Relaxed structures from a DFT study of the gas-phase reaction Ru(chd)(CO)2 + Si(NH2)4 → RuH(NHSi(NH2)3)(chd)(CO)2; second reactant: a molecular model of an amino group, surface modeled: silicon nitride, chd: 1,3-cyclohexadiene

They can include metastable forms and fragments. Learned potentials proposed many of the starting structures.

A free molecule (8 C, 16 H, 4 N, 2 O, 1 Ru and 1 Si atoms, singlet), relaxed in ωB97X-D3(BJ):
32
pbc="F F F"
Ru -0.581 -0.695 -1.08
C -2.359 -1.787 -0.554
H -2.745 -2.531 -1.253
C -2.679 -0.391 -0.709
H -3.311 -0.049 -1.53
C -1.986 0.488 0.155
H -2.068 1.556 -0.071
C -1.717 0.139 1.602
H -2.592 0.442 2.205
H -0.858 0.728 1.949
C -1.412 -1.357 1.776
H -2.156 -1.843 2.432
H -0.433 -1.484 2.259
C -1.406 -2.086 0.446
H -1.029 -3.114 0.466
C -0.123 0.812 -2.197
O 0.049 1.666 -2.928
C 0.809 -1.891 -1.676
O 1.64 -2.604 -1.981
H -1.15 -1.114 -2.521
N 0.929 -0.232 0.359
H 1.37 -1.059 0.739
Si 1.987 1.086 0.214
N 3.02 1.333 -1.15
H 2.67 1.719 -2.012
H 3.814 0.732 -1.302
N 3.12 0.918 1.512
H 2.789 0.646 2.424
H 3.887 1.57 1.583
N 0.956 2.478 0.111
H 1.38 3.382 -0.03
H 0.187 2.543 0.761

The reactants' complex (8 C, 16 H, 4 N, 2 O, 1 Ru and 1 Si atoms, singlet), relaxed in ωB97X-D3(BJ):
32
pbc="F F F"
Ru 0.86 -0.132 0.377
C 1.433 0.402 2.402
H 1.984 -0.269 3.066
C 0.024 0.385 2.323
H -0.562 -0.335 2.904
C -0.548 1.244 1.314
H -1.629 1.132 1.159
C -0.03 2.676 1.208
H -0.386 3.119 0.265
H -0.459 3.291 2.019
C 1.51 2.692 1.267
H 1.865 3.324 2.1
H 1.927 3.131 0.347
C 2.055 1.276 1.423
H 3.147 1.207 1.351
C 2.291 -1.338 0.064
O 3.195 -2.027 -0.109
C 0.954 0.764 -1.269
O 1.089 1.449 -2.186
N -2.636 -2.755 -1.974
H -3.597 -2.6 -1.719
H -2.44 -3.714 -2.21
Si -1.404 -1.641 -1.576
N -2.18 -0.118 -1.613
H -2.743 0.134 -2.41
H -1.709 0.681 -1.216
N -0.743 -1.69 0.067
H -1.456 -1.487 0.759
H -0.347 -2.595 0.293
N -0.076 -2.127 -2.537
H 0.834 -1.721 -2.384
H -0.223 -2.358 -3.507
